Relaxed structures from a DFT study of As substituting for Si at the Σ7 (321)[-111] symmetric tilt grain boundary in diamond-cubic Si

They can include metastable forms and reference structures, such as a clean host or a free molecule. Learned potentials proposed many of the starting structures, and made any amorphous part.

A periodic cell (AsSi251), relaxed in r2SCAN:
252
Lattice="12.5729 -5.8805 0 3.1432 11.7609 0 0 0 30.6674" pbc="T T T"
Si 6.687 -1.777 0.159
Si 3.545 4.106 0.159
Si 12.971 4.105 0.159
Si 5.889 0.249 0.953
Si 2.738 6.126 0.96
Si 12.173 6.13 0.955
Si 3.568 0.428 1.097
Si 12.992 0.427 1.095
Si 9.851 6.306 1.091
Si 13.017 -3.337 1.236
Si 9.873 2.544 1.233
Si 6.733 8.429 1.229
Si 2.779 2.527 1.687
Si 12.207 2.524 1.688
Si 9.067 8.402 1.687
Si 9.797 -1.377 2.045
Si 6.658 4.504 2.037
Si 3.512 10.388 2.038
Si 12.131 -1.384 2.21
Si 8.988 4.497 2.209
Si 5.842 10.378 2.209
Si 12.258 -5.078 2.735
Si 9.119 0.801 2.733
Si 5.979 6.684 2.727
Si 6.796 0.815 2.989
Si 3.658 6.717 2.989
Si 13.076 6.702 2.991
Si 9.046 -2.969 3.619
Si 5.913 2.909 3.611
Si 2.756 8.799 3.613
Si 6.698 -2.934 3.813
Si 3.572 2.928 3.814
Si 12.983 2.951 3.811
Si 3.561 -0.889 4.367
Si 12.974 -0.886 4.38
Si 5.929 -0.826 4.444
Si 2.774 5.038 4.386
Si 9.843 4.994 4.37
Si 12.212 5.057 4.443
Si 0.432 1.217 4.998
Si 9.861 1.22 4.998
Si 6.722 7.114 4.986
Si 2.77 1.195 5.153
Si 12.199 1.208 5.152
Si 9.062 7.081 5.16
Si 12.211 -2.582 5.803
Si 9.853 -2.53 5.787
Si 6.719 3.331 5.78
Si 9.08 3.308 5.806
Si 3.579 9.24 5.773
Si 5.935 9.189 5.806
Si 9.068 -0.439 6.515
Si 5.997 5.437 6.511
Si 15.35 5.441 6.52
Si 6.71 -0.416 6.603
As 3.565 5.471 6.608
Si 12.993 5.468 6.602
Si 9.059 -4.183 7.274
Si 3.571 1.632 7.317
Si 12.967 1.642 7.327
Si 5.922 1.692 7.277
Si 9.847 7.527 7.329
Si 2.739 7.645 7.291
Si 5.925 -2.115 8.026
Si 12.979 -2.144 7.987
Si 9.852 3.732 7.994
Si 12.207 3.771 8.027
Si 6.716 9.617 7.991
Si 2.754 3.716 8.068
Si 0.42 -0.039 8.727
Si 9.842 -0.04 8.729
Si 6.705 5.845 8.745
Si 2.779 -0.057 8.759
Si 12.202 -0.059 8.762
Si 9.068 5.821 8.751
Si 9.841 -3.753 9.445
Si 12.203 -3.828 9.435
Si 6.702 2.123 9.447
Si 9.059 2.054 9.435
Si 5.918 7.942 9.434
Si 3.562 8.006 9.458
Si 6.698 -1.677 10.206
Si 3.563 4.214 10.22
Si 12.982 4.203 10.206
Si 2.757 10.083 10.249
Si 9.046 -1.682 10.253
Si 5.909 4.195 10.257
Si 3.578 0.361 10.934
Si 13 0.362 10.937
Si 5.935 0.462 10.906
Si 9.86 6.242 10.933
Si 2.785 6.346 10.911
Si 12.22 6.344 10.903
Si 12.973 -3.417 11.607
Si 2.769 2.462 11.584
Si 9.831 2.462 11.607
Si 12.2 2.466 11.588
Si 6.689 8.343 11.609
Si 9.059 8.345 11.585
Si 9.011 4.542 12.348
Si 5.866 10.423 12.348
Si 12.15 -1.339 12.35
Si 9.825 -1.266 12.484
Si 6.686 4.615 12.487
Si 3.541 10.494 12.482
Si 6.725 0.927 13.085
Si 3.582 6.81 13.089
Si 13.009 6.808 13.083
Si 12.225 -5.02 13.173
Si 9.083 0.861 13.175
Si 5.94 6.742 13.175
Si 6.842 -2.998 13.684
Si 3.7 2.886 13.683
Si 13.129 2.883 13.686
Si 9.125 -2.902 14.057
Si 5.983 2.978 14.059
Si 2.839 8.862 14.059
Si 5.899 -0.942 14.181
Si 2.753 4.941 14.181
Si 12.184 4.939 14.181
Si 3.629 -1.653 14.46
Si 13.057 -1.653 14.461
Si 9.915 4.227 14.461
Si 13.006 -3.958 15.167
Si 9.864 1.923 15.169
Si 6.72 7.804 15.169
Si 2.743 1.777 15.488
Si 12.173 1.776 15.491
Si 9.03 7.657 15.491
Si 3.542 -0.248 16.288
Si 12.972 -0.249 16.29
Si 9.829 5.632 16.289
Si 5.864 -0.424 16.424
Si 2.721 5.456 16.424
Si 12.15 5.456 16.424
Si 8.983 -2.544 16.567
Si 5.84 3.337 16.568
Si 2.697 9.218 16.569
Si 6.647 -2.521 17.02
Si 3.504 3.359 17.019
Si 12.934 3.36 17.021
Si 12.204 -4.504 17.375
Si 9.061 1.376 17.375
Si 5.917 7.258 17.375
Si 9.872 -4.497 17.544
Si 6.729 1.383 17.544
Si 3.585 7.264 17.544
Si 9.742 -0.802 18.069
Si 6.599 5.079 18.069
Si 3.456 10.96 18.07
Si 2.638 -0.819 18.325
Si 12.068 -0.82 18.326
Si 8.925 5.061 18.326
Si 12.953 -2.914 18.953
Si 9.81 2.966 18.953
Si 6.667 8.848 18.953
Si 2.727 2.934 19.144
Si 12.157 2.935 19.145
Si 9.014 8.815 19.145
Si 5.87 0.887 19.706
Si 2.727 6.768 19.706
Si 12.157 6.768 19.706
Si 3.5 0.827 19.778
Si 12.929 0.827 19.778
Si 9.786 6.707 19.778
Si 8.993 -1.222 20.334
Si 5.85 4.659 20.333
Si 15.28 4.659 20.334
Si 6.653 -1.204 20.49
Si 3.51 4.676 20.489
Si 12.94 4.676 20.49
Si 9.782 -3.305 21.14
Si 12.142 -3.349 21.122
Si 8.999 2.532 21.122
Si 6.638 2.575 21.14
Si 5.856 8.412 21.122
Si 3.495 8.456 21.14
Si 9.789 0.439 21.849
Si 6.646 6.319 21.849
Si 0.359 0.438 21.85
Si 2.718 0.414 21.939
Si 12.148 0.414 21.938
Si 9.005 6.295 21.938
Si 12.939 -1.696 22.61
Si 9.796 4.185 22.61
Si 6.652 10.065 22.611
Si 5.865 -1.643 22.663
Si 2.722 4.238 22.663
Si 12.151 4.237 22.663
Si 9.001 -3.731 23.327
Si 5.858 2.15 23.327
Si 2.715 8.03 23.327
Si 3.503 2.116 23.36
Si 12.933 2.116 23.36
Si 9.79 7.996 23.36
Si 9.007 0.042 24.063
Si 6.645 0.062 24.09
Si 3.502 5.942 24.09
Si 5.864 5.923 24.063
Si 12.932 5.942 24.09
Si 15.293 5.922 24.064
Si 9.796 -2.053 24.767
Si 12.155 -2.123 24.781
Si 6.653 3.828 24.767
Si 9.011 3.757 24.781
Si 5.868 9.638 24.782
Si 3.509 9.708 24.769
Si 2.727 1.68 25.541
Si 12.156 1.679 25.541
Si 9.014 7.56 25.541
Si 12.95 -4.196 25.588
Si 9.807 1.685 25.587
Si 6.664 7.565 25.587
Si 3.491 -0.46 26.241
Si 12.921 -0.461 26.24
Si 9.778 5.419 26.239
Si 5.849 -0.359 26.268
Si 2.706 5.522 26.268
Si 12.136 5.521 26.268
Si 6.653 -2.462 26.92
Si 9.024 -2.459 26.941
Si 3.51 3.419 26.922
Si 5.88 3.421 26.94
Si 12.939 3.418 26.921
Si 2.736 9.3 26.942
Si 9.845 -4.54 27.682
Si 6.702 1.34 27.681
Si 3.559 7.219 27.685
Si 12.17 -4.613 27.819
Si 9.027 1.267 27.817
Si 5.885 7.148 27.817
Si 2.7 -0.923 28.421
Si 12.131 -0.925 28.419
Si 8.988 4.955 28.419
Si 9.772 -0.859 28.51
Si 6.63 5.022 28.508
Si 3.485 10.902 28.509
Si 2.583 3.001 29.021
Si 12.014 2.998 29.021
Si 8.872 8.88 29.02
Si 12.873 -2.976 29.392
Si 9.73 2.902 29.391
Si 6.588 8.785 29.389
Si 3.527 0.945 29.52
Si 12.959 0.942 29.518
Si 9.815 6.823 29.516
Si 5.798 1.654 29.793
Si 2.656 7.535 29.798
Si 12.085 7.534 29.794
Si 8.996 -1.923 30.504
Si 5.853 3.958 30.5
Si 2.706 9.839 30.502

A periodic cell (AsSi251, net moment 0.3 μB), relaxed in r2SCAN:
252
Lattice="12.5729 -5.8805 0 3.1432 11.7609 0 0 0 30.6674" pbc="T T T"
Si 6.68 -1.771 0.158
Si 3.537 4.109 0.157
Si 12.966 4.11 0.156
Si 5.882 0.254 0.955
Si 2.738 6.135 0.954
Si 12.169 6.136 0.955
Si 3.562 0.429 1.092
Si 12.99 0.431 1.09
Si 9.847 6.309 1.091
Si 13.014 -3.334 1.232
Si 9.868 2.545 1.224
Si 6.727 8.429 1.234
Si 2.777 2.525 1.686
Si 12.204 2.526 1.683
Si 9.063 8.406 1.687
Si 9.795 -1.373 2.038
Si 6.651 4.508 2.039
Si 3.508 10.387 2.041
Si 12.127 -1.38 2.206
Si 8.983 4.499 2.205
Si 5.84 10.382 2.212
Si 12.26 -5.077 2.733
Si 9.112 0.804 2.726
Si 5.97 6.685 2.734
Si 6.79 0.824 2.991
Si 3.645 6.702 2.99
Si 13.077 6.704 2.991
Si 9.045 -2.96 3.616
Si 5.901 2.917 3.616
Si 2.761 8.796 3.616
Si 6.7 -2.932 3.811
Si 3.555 2.948 3.81
Si 12.987 2.951 3.805
Si 3.556 -0.884 4.373
Si 12.987 -0.887 4.367
Si 5.932 -0.825 4.441
Si 9.844 4.996 4.366
Si 2.784 5.055 4.441
Si 12.213 5.056 4.442
Si 0.436 1.218 4.995
Si 9.867 1.238 4.982
Si 6.72 7.103 4.997
Si 12.204 1.206 5.146
Si 2.773 1.205 5.152
Si 9.059 7.086 5.152
Si 12.222 -2.578 5.801
Si 9.866 -2.54 5.788
Si 9.071 3.31 5.799
Si 6.71 3.352 5.785
Si 3.573 9.232 5.785
Si 5.933 9.186 5.804
Si 9.04 -0.441 6.435
Si 5.923 5.445 6.513
Si 15.356 5.444 6.515
Si 6.693 -0.411 6.609
Si 3.565 5.468 6.6
Si 12.999 5.47 6.6
Si 9.06 -4.186 7.274
Si 3.557 1.644 7.326
Si 5.911 1.701 7.272
Si 12.992 1.656 7.313
Si 9.847 7.519 7.326
Si 2.778 7.577 7.275
Si 13.001 -2.164 7.987
Si 5.92 -2.122 8.025
Si 9.864 3.734 7.978
Si 2.782 3.77 8.026
Si 12.215 3.769 8.023
Si 6.711 9.611 7.991
As 9.849 -0.052 8.725
Si 0.424 -0.045 8.727
Si 6.708 5.837 8.726
Si 2.785 -0.063 8.756
Si 12.286 -0.062 8.753
Si 9.067 5.815 8.759
Si 9.855 -3.767 9.44
Si 12.21 -3.833 9.435
Si 6.685 2.117 9.445
Si 5.919 7.931 9.432
Si 3.559 8.003 9.446
Si 9.039 2.104 9.452
Si 6.686 -1.677 10.206
Si 3.556 4.199 10.206
Si 12.994 4.201 10.201
Si 9.022 -1.744 10.315
Si 5.909 4.197 10.253
Si 2.769 10.074 10.253
Si 3.573 0.358 10.936
Si 13.009 0.36 10.949
Si 5.931 0.46 10.912
Si 9.868 6.238 10.932
Si 2.797 6.341 10.904
Si 12.225 6.342 10.909
Si 12.98 -3.424 11.608
Si 2.776 2.461 11.589
Si 9.846 2.452 11.621
Si 12.213 2.467 11.589
Si 6.689 8.338 11.607
Si 9.064 8.339 11.591
Si 9.013 4.537 12.343
Si 5.869 10.418 12.35
Si 12.157 -1.345 12.352
Si 9.836 -1.27 12.504
Si 6.688 4.61 12.483
Si 3.544 10.491 12.484
Si 6.726 0.924 13.089
Si 3.586 6.804 13.086
Si 13.015 6.805 13.083
Si 12.23 -5.024 13.177
Si 9.085 0.856 13.184
Si 5.944 6.737 13.176
Si 6.849 -2.998 13.687
Si 3.703 2.88 13.687
Si 13.137 2.88 13.69
Si 9.131 -2.91 14.066
Si 5.986 2.978 14.06
Si 2.848 8.857 14.061
Si 5.9 -0.944 14.185
Si 2.757 4.936 14.182
Si 12.191 4.937 14.182
Si 3.632 -1.657 14.461
Si 13.061 -1.659 14.464
Si 9.922 4.223 14.457
Si 13.01 -3.962 15.171
Si 9.869 1.921 15.174
Si 6.724 7.8 15.169
Si 2.746 1.773 15.493
Si 12.178 1.773 15.493
Si 9.034 7.656 15.493
Si 3.546 -0.252 16.29
Si 12.974 -0.253 16.291
Si 9.831 5.629 16.287
Si 5.867 -0.428 16.427
Si 2.724 5.453 16.425
Si 12.152 5.454 16.425
Si 8.985 -2.544 16.58
Si 5.843 3.335 16.571
Si 2.7 9.216 16.57
Si 6.649 -2.524 17.027
Si 3.506 3.356 17.022
Si 12.937 3.357 17.022
Si 12.205 -4.507 17.377
Si 9.063 1.374 17.379
Si 5.92 7.255 17.375
Si 9.873 -4.5 17.548
Si 6.731 1.381 17.545
Si 3.587 7.261 17.545
Si 9.743 -0.803 18.077
Si 6.6 5.077 18.071
Si 3.457 10.958 18.072
Si 2.64 -0.821 18.326
Si 12.069 -0.821 18.328
Si 8.926 5.06 18.325
Si 12.954 -2.916 18.954
Si 9.811 2.966 18.954
Si 6.667 8.846 18.954
Si 2.729 2.933 19.146
Si 12.159 2.933 19.146
Si 9.013 8.813 19.149
Si 5.871 0.887 19.707
Si 2.728 6.767 19.707
Si 12.157 6.766 19.709
Si 3.501 0.826 19.779
Si 12.931 0.826 19.779
Si 9.787 6.706 19.779
Si 8.994 -1.22 20.34
Si 5.85 4.659 20.335
Si 15.28 4.659 20.336
Si 6.654 -1.204 20.491
Si 3.51 4.676 20.491
Si 12.94 4.675 20.491
Si 9.782 -3.305 21.142
Si 12.143 -3.349 21.123
Si 8.999 2.532 21.124
Si 6.638 2.575 21.141
Si 5.855 8.412 21.123
Si 3.495 8.455 21.142
Si 0.359 0.439 21.851
Si 2.718 0.415 21.939
Si 9.788 0.44 21.853
Si 12.148 0.415 21.939
Si 6.645 6.319 21.851
Si 9.004 6.295 21.939
Si 12.938 -1.695 22.61
Si 9.795 4.186 22.611
Si 6.652 10.066 22.61
Si 5.864 -1.641 22.663
Si 2.721 4.239 22.663
Si 12.151 4.238 22.664
Si 9 -3.73 23.328
Si 5.857 2.151 23.327
Si 2.713 8.031 23.328
Si 3.502 2.117 23.361
Si 12.932 2.117 23.361
Si 9.789 7.999 23.36
Si 9.005 0.045 24.065
Si 6.644 0.064 24.091
Si 3.5 5.944 24.09
Si 5.862 5.925 24.064
Si 12.931 5.944 24.09
Si 15.292 5.925 24.064
Si 9.794 -2.05 24.768
Si 12.153 -2.121 24.781
Si 6.65 3.83 24.767
Si 9.009 3.76 24.781
Si 5.866 9.64 24.781
Si 3.507 9.71 24.767
Si 2.725 1.682 25.541
Si 12.154 1.682 25.541
Si 9.011 7.564 25.539
Si 12.948 -4.193 25.588
Si 9.805 1.688 25.588
Si 6.661 7.568 25.587
Si 3.488 -0.459 26.24
Si 12.918 -0.458 26.24
Si 9.775 5.425 26.237
Si 5.846 -0.356 26.268
Si 2.704 5.524 26.268
Si 12.133 5.524 26.267
Si 6.65 -2.458 26.92
Si 9.02 -2.456 26.941
Si 3.507 3.422 26.921
Si 5.878 3.425 26.941
Si 12.937 3.422 26.919
Si 2.734 9.305 26.94
Si 9.842 -4.537 27.682
Si 6.698 1.344 27.683
Si 3.555 7.224 27.682
Si 12.167 -4.609 27.817
Si 9.024 1.273 27.817
Si 5.88 7.152 27.817
Si 2.697 -0.922 28.42
Si 12.127 -0.921 28.419
Si 8.985 4.962 28.415
Si 9.769 -0.854 28.509
Si 6.626 5.027 28.508
Si 3.482 10.906 28.509
Si 2.58 3.002 29.019
Si 12.008 3.005 29.017
Si 8.866 8.885 29.019
Si 12.869 -2.974 29.39
Si 9.725 2.912 29.387
Si 6.583 8.787 29.392
Si 3.524 0.946 29.517
Si 12.952 0.948 29.515
Si 9.811 6.829 29.515
Si 5.794 1.658 29.794
Si 2.65 7.539 29.793
Si 12.082 7.539 29.793
Si 8.989 -1.918 30.501
Si 5.847 3.963 30.501
Si 2.702 9.843 30.502

A periodic cell (AsSi251), relaxed in r2SCAN:
252
Lattice="12.5729 -5.8805 0 3.1432 11.7609 0 0 0 30.6674" pbc="T T T"
Si 6.683 -1.774 0.157
Si 3.54 4.106 0.158
Si 12.97 4.106 0.157
Si 5.884 0.252 0.954
Si 2.741 6.132 0.955
Si 12.171 6.132 0.954
Si 3.562 0.427 1.091
Si 12.992 0.427 1.09
Si 9.849 6.308 1.091
Si 13.016 -3.335 1.234
Si 9.873 2.546 1.234
Si 6.729 8.427 1.234
Si 2.779 2.524 1.687
Si 12.209 2.523 1.687
Si 9.065 8.404 1.687
Si 9.796 -1.374 2.04
Si 6.652 4.507 2.04
Si 3.509 10.386 2.042
Si 12.128 -1.381 2.209
Si 8.985 4.5 2.209
Si 5.841 10.38 2.21
Si 12.258 -5.077 2.735
Si 9.115 0.805 2.735
Si 5.971 6.685 2.736
Si 6.789 0.823 2.991
Si 3.646 6.703 2.991
Si 13.075 6.703 2.99
Si 9.047 -2.964 3.617
Si 5.904 2.917 3.618
Si 2.76 8.796 3.621
Si 6.699 -2.932 3.81
Si 3.557 2.949 3.811
Si 12.986 2.948 3.811
Si 3.557 -0.885 4.372
Si 12.987 -0.886 4.371
Si 5.927 -0.824 4.443
Si 9.843 4.996 4.371
Si 2.784 5.056 4.444
Si 12.214 5.056 4.442
Si 0.434 1.223 4.999
Si 9.864 1.224 4.999
Si 6.72 7.105 5
Si 2.773 1.206 5.155
Si 12.203 1.206 5.154
Si 9.06 7.087 5.154
Si 12.218 -2.574 5.805
Si 9.858 -2.529 5.786
Si 9.075 3.308 5.805
Si 6.715 3.352 5.787
Si 3.571 9.23 5.792
Si 5.931 9.189 5.808
Si 9.067 -0.437 6.513
Si 5.924 5.444 6.515
Si 15.353 5.444 6.515
Si 6.708 -0.412 6.603
Si 3.566 5.468 6.604
Si 12.995 5.469 6.602
Si 9.06 -4.182 7.273
Si 3.563 1.645 7.327
Si 12.992 1.645 7.327
Si 5.918 1.699 7.273
Si 9.848 7.526 7.327
Si 2.774 7.576 7.281
Si 5.922 -2.114 8.024
Si 12.999 -2.147 7.991
Si 9.856 3.734 7.991
Si 2.779 3.766 8.024
Si 12.209 3.766 8.022
Si 6.712 9.617 7.995
Si 0.421 -0.041 8.729
Si 9.848 -0.04 8.727
Si 6.708 5.842 8.727
Si 2.782 -0.055 8.757
Si 12.209 -0.06 8.752
Si 9.068 5.822 8.754
Si 9.842 -3.755 9.444
Si 12.201 -3.826 9.429
Si 6.702 2.126 9.444
Si 9.06 2.055 9.43
Si 5.918 7.936 9.433
Si 3.56 8.005 9.454
Si 6.696 -1.677 10.204
Si 9.045 -1.683 10.248
Si 3.559 4.204 10.203
Si 5.908 4.199 10.25
Si 12.986 4.205 10.201
Si 2.762 10.079 10.252
Si 3.578 0.366 10.937
Si 13.005 0.363 10.93
Si 5.936 0.465 10.902
Si 9.861 6.242 10.931
Si 2.79 6.337 10.911
Si 12.22 6.343 10.901
Si 12.973 -3.419 11.602
Si 2.769 2.473 11.586
Si 9.832 2.463 11.604
Si 12.202 2.467 11.58
Si 6.689 8.345 11.606
Si 9.059 8.345 11.585
Si 12.138 -1.338 12.33
Si 9.013 4.542 12.347
Si 5.868 10.426 12.347
Si 9.815 -1.267 12.481
Si 6.687 4.618 12.48
Si 3.543 10.497 12.48
Si 6.725 0.927 13.082
Si 3.587 6.816 13.095
Si 13.007 6.809 13.08
Si 12.221 -5.021 13.169
Si 9.084 0.864 13.173
Si 5.945 6.743 13.178
Si 6.84 -2.997 13.684
Si 3.701 2.883 13.692
Si 13.13 2.892 13.676
Si 9.123 -2.903 14.058
Si 5.988 2.983 14.055
Si 2.711 4.931 14.141
Si 2.838 8.866 14.058
Si 5.9 -0.938 14.182
Si 12.182 4.944 14.182
Si 13.027 -1.67 14.444
Si 3.631 -1.644 14.457
Si 9.914 4.228 14.46
Si 12.986 -3.967 15.171
Si 9.858 1.922 15.17
Si 6.72 7.813 15.165
Si 2.724 1.77 15.48
Si 12.172 1.799 15.487
Si 9.029 7.659 15.493
Si 12.907 -0.257 16.264
Si 3.541 -0.247 16.293
Si 9.823 5.633 16.29
Si 5.863 -0.423 16.425
As 2.717 5.445 16.443
Si 12.145 5.46 16.424
Si 8.983 -2.544 16.565
Si 5.868 3.339 16.56
Si 2.687 9.226 16.559
Si 6.647 -2.52 17.023
Si 3.543 3.291 17.037
Si 12.929 3.366 17.03
Si 12.193 -4.512 17.38
Si 9.066 1.377 17.379
Si 5.925 7.251 17.369
Si 9.864 -4.496 17.548
Si 6.736 1.379 17.549
Si 3.598 7.311 17.589
Si 9.748 -0.802 18.061
Si 6.603 5.077 18.077
Si 3.455 10.954 18.079
Si 2.635 -0.821 18.327
Si 12.077 -0.827 18.335
Si 8.929 5.059 18.329
Si 12.952 -2.923 18.955
Si 9.81 2.967 18.957
Si 6.663 8.848 18.954
Si 9.014 8.81 19.145
Si 2.721 2.939 19.159
Si 12.155 2.935 19.152
Si 5.876 0.885 19.709
Si 2.723 6.763 19.73
Si 12.156 6.766 19.709
Si 3.506 0.826 19.773
Si 12.929 0.829 19.782
Si 9.788 6.705 19.781
Si 8.999 -1.223 20.33
Si 5.856 4.656 20.34
Si 15.278 4.659 20.341
Si 6.658 -1.206 20.486
Si 3.518 4.677 20.498
Si 12.94 4.677 20.495
Si 12.144 -3.351 21.127
Si 9.785 -3.307 21.14
Si 9.002 2.529 21.125
Si 6.643 2.572 21.143
Si 5.861 8.41 21.125
Si 3.502 8.462 21.146
Si 9.79 0.437 21.849
Si 0.363 0.439 21.851
Si 2.722 0.417 21.936
Si 12.148 0.411 21.942
Si 6.651 6.319 21.852
Si 9.008 6.293 21.94
Si 12.943 -1.697 22.61
Si 9.799 4.183 22.61
Si 6.661 10.067 22.606
Si 5.872 -1.644 22.66
Si 2.724 4.235 22.668
Si 12.153 4.236 22.666
Si 9.004 -3.732 23.327
Si 5.862 2.148 23.329
Si 2.716 8.028 23.329
Si 3.509 2.115 23.362
Si 12.935 2.116 23.36
Si 9.793 7.996 23.359
Si 9.011 0.041 24.063
Si 6.65 0.061 24.089
Si 3.507 5.942 24.091
Si 5.867 5.921 24.065
Si 12.936 5.942 24.09
Si 15.296 5.922 24.064
Si 9.799 -2.053 24.767
Si 12.157 -2.125 24.781
Si 6.656 3.828 24.767
Si 9.015 3.756 24.781
Si 5.873 9.639 24.777
Si 3.514 9.709 24.766
Si 2.73 1.679 25.542
Si 12.159 1.678 25.54
Si 9.017 7.56 25.54
Si 12.954 -4.197 25.587
Si 9.81 1.684 25.586
Si 6.668 7.566 25.585
Si 3.494 -0.461 26.238
Si 12.923 -0.461 26.239
Si 9.78 5.42 26.239
Si 5.852 -0.359 26.267
Si 2.708 5.521 26.268
Si 12.138 5.522 26.267
Si 6.655 -2.462 26.92
Si 9.025 -2.459 26.94
Si 3.512 3.419 26.921
Si 5.882 3.421 26.94
Si 12.942 3.419 26.919
Si 2.74 9.302 26.94
Si 9.847 -4.54 27.682
Si 6.704 1.341 27.682
Si 3.561 7.221 27.681
Si 12.172 -4.613 27.817
Si 9.029 1.268 27.817
Si 5.886 7.149 27.815
Si 2.702 -0.925 28.417
Si 12.131 -0.925 28.418
Si 8.989 4.956 28.418
Si 9.773 -0.858 28.508
Si 6.63 5.023 28.508
Si 3.487 10.902 28.509
Si 2.584 3 29.019
Si 12.014 3 29.018
Si 8.87 8.881 29.019
Si 12.873 -2.977 29.391
Si 9.731 2.904 29.39
Si 6.587 8.784 29.39
Si 3.528 0.943 29.515
Si 12.958 0.943 29.515
Si 9.814 6.825 29.515
Si 5.798 1.656 29.793
Si 2.655 7.536 29.793
Si 12.084 7.537 29.793
Si 8.992 -1.92 30.501
Si 5.849 3.961 30.501
Si 2.706 9.84 30.502
